Relaxed structures from a DFT study of the aqueous cleavage of the Si-O bond of Si(OH)3-OSi(OH)3 (a cluster model of SiO2) by HF with acetic acid; 3 further explicit waters, its parts already together

They can include metastable forms and fragments. Learned potentials proposed many of the starting structures.

The reactants' complex (2 C, 1 F, 17 H, 12 O and 2 Si atoms, singlet), relaxed in B3LYP-D4 in a continuum of water:
34
pbc="F F F"
O -1.36 -2.345 1.374
Si -1.667 -1 2.275
O -2.938 -1.201 3.274
O -0.442 -0.618 3.272
O -1.951 0.151 1.168
Si -1.501 1.238 0.042
O -2.656 2.349 -0.244
O -1.311 0.473 -1.386
O -0.151 2.012 0.547
F 1.477 2.096 -3.827
C 2.408 -2.036 1.309
C 2.145 -0.627 0.876
O 1.533 0.186 1.586
O 2.577 -0.329 -0.322
O -0.871 1.567 -3.787
O 2.103 2.071 -1.152
O -0.416 -2.003 -1.221
H -1.124 -3.168 1.829
H -3.78 -1.518 2.915
H 0.397 -0.352 2.824
H -2.799 3.059 0.4
H -0.955 -0.467 -1.375
H 2.361 0.631 -0.617
H 0.471 1.888 -3.823
H 1.666 -2.683 0.811
H 3.407 -2.362 0.989
H 2.29 -2.133 2.395
H 0.531 1.445 0.99
H -1.419 2.364 -3.869
H -1.079 1.182 -2.891
H 1.253 2.305 -0.727
H 1.923 2.082 -2.117
H -0.677 -2.24 -0.303
H 0.554 -2.017 -1.22

The products' complex (2 C, 1 F, 17 H, 12 O and 2 Si atoms, singlet), relaxed in B3LYP-D4 in a continuum of water:
34
pbc="F F F"
O -1.115 1.283 -2.095
Si 0.371 0.944 -2.665
O 0.43 -0.343 -3.671
O 0.783 2.267 -3.534
O 1.405 0.612 -1.433
Si 0.271 -2.686 -0.589
O 1.627 -1.816 -0.419
O -0.944 -2.283 0.401
O -0.153 -2.631 -2.168
F 0.651 -4.189 -0.183
C -2.365 2.462 1.018
C -1.862 1.076 1.283
O -1.649 0.789 2.538
O -1.64 0.273 0.362
O -0.415 -1.406 3.062
O 1.379 1.772 0.932
O 2.048 -0.639 2.115
H -1.375 0.909 -1.216
H 0.255 -1.221 -3.268
H 1.571 2.228 -4.097
H 1.636 -0.91 -0.843
H -1.241 -1.329 0.418
H -1.036 -2.933 -2.437
H 0.52 -1.159 2.855
H -3.024 2.465 0.14
H -1.49 3.093 0.791
H -2.876 2.876 1.896
H -1.192 -0.122 2.691
H 1.682 0.997 1.462
H -0.651 -2.015 2.335
H 2.054 2.455 1.063
H 1.384 1.147 -0.582
H 2.068 -1.16 1.283
H 2.894 -0.808 2.557

An intermediate (2 C, 1 F, 17 H, 12 O and 2 Si atoms, singlet), relaxed in B3LYP-D4 in a continuum of water:
34
pbc="F F F"
O 0.631 1.456 -1.848
Si -0.138 -0.005 -1.992
O -1.753 0.255 -2.045
O 0.231 -0.75 -3.409
O 0.382 -0.873 -0.752
Si 0.873 -2.484 -0.4
O 1.74 -1.895 0.94
O -0.731 -2.965 -0.187
O 1.602 -2.643 -1.911
F 1.404 -4.089 0.024
C -0.975 3.214 1.56
C -1.628 1.981 1.015
O -1.301 0.869 1.66
O -2.388 1.975 0.05
O -2.495 -1.262 0.905
O 1.367 0.384 1.937
O 2.337 1.95 0.203
H 0.337 2.201 -2.392
H -2.122 0.809 -1.323
H 0.815 -1.522 -3.245
H 2.171 -2.567 1.487
H -0.838 -3.886 0.09
H 1.989 -3.514 -2.08
H -1.857 -1.891 0.471
H -1.163 3.292 2.641
H -1.342 4.106 1.039
H 0.114 3.124 1.421
H -1.79 0.032 1.298
H 0.388 0.545 1.928
H -3.163 -1.068 0.23
H 1.777 1.058 1.256
H 2.275 2.883 0.461
H 1.73 1.846 -0.574
H 1.522 -0.569 1.543

An intermediate (2 C, 1 F, 17 H, 12 O and 2 Si atoms, singlet), relaxed in B3LYP-D4 in a continuum of water:
34
pbc="F F F"
O -2.373 0.547 1.376
Si -2.27 -0.406 0.075
O -2.999 0.31 -1.195
O -2.889 -1.869 0.377
O -0.625 -0.586 -0.283
Si 0.284 -1.274 -1.789
O 0.793 -2.508 -0.794
O -1.202 -1.339 -2.517
O 1.148 0.172 -1.75
F 1.123 -1.84 -3.14
C 2.575 1.432 2.738
C 1.89 0.851 1.542
O 0.918 0.093 1.629
O 2.395 1.231 0.388
O -1.007 -3.667 0.952
O -1.117 2.875 1.116
O -0.301 2.601 -1.469
H -1.931 1.445 1.328
H -2.725 -0.083 -2.045
H -2.248 -2.584 0.654
H -0.677 -3.597 1.861
H -1.211 -1.687 -3.421
H 1.91 0.827 -0.39
H 0.288 3.298 -1.794
H 2.304 2.499 2.803
H 2.253 0.919 3.651
H 3.667 1.374 2.618
H 0.015 -0.321 0.475
H -0.289 -3.3 0.385
H 1.387 -3.148 -1.216
H -0.338 2.895 1.693
H -0.755 2.821 0.194
H 0.199 1.767 -1.597
H 1.809 0.254 -2.456

An intermediate (2 C, 1 F, 17 H, 12 O and 2 Si atoms, singlet), relaxed in B3LYP-D4 in a continuum of water:
34
pbc="F F F"
O -1.954 1.153 -0.33
Si -1.89 0.089 0.909
O -3.212 0.432 1.804
O -1.916 -1.413 0.242
O -0.565 0.251 1.819
Si 1.075 0.075 1.926
O 1.911 -0.591 0.655
O 1.788 0.75 3.258
O 1.329 1.729 0.999
F 0.961 -1.429 2.741
C 0.824 -1.294 -3.73
C -0.106 -0.922 -2.619
O -0.729 -1.937 -2.062
O -0.257 0.242 -2.231
O -0.67 3.435 0.702
O 1.975 1.722 -1.549
O -0.862 -3.26 1.825
H -1.388 0.897 -1.101
H -3.244 0.149 2.73
H -1.562 -2.166 0.804
H -1.24 -1.671 -1.235
H 2.08 1.666 3.147
H 1.617 1.691 0.033
H 2.072 -1.542 0.74
H 1.008 -0.431 -4.381
H 0.429 -2.144 -4.303
H 1.779 -1.606 -3.276
H -1.276 2.794 0.271
H 0.583 2.4 1.024
H -1.15 3.757 1.481
H 1.944 2.625 -1.901
H 1.206 1.26 -1.952
H -0.134 -2.733 2.217
H -0.425 -3.981 1.345
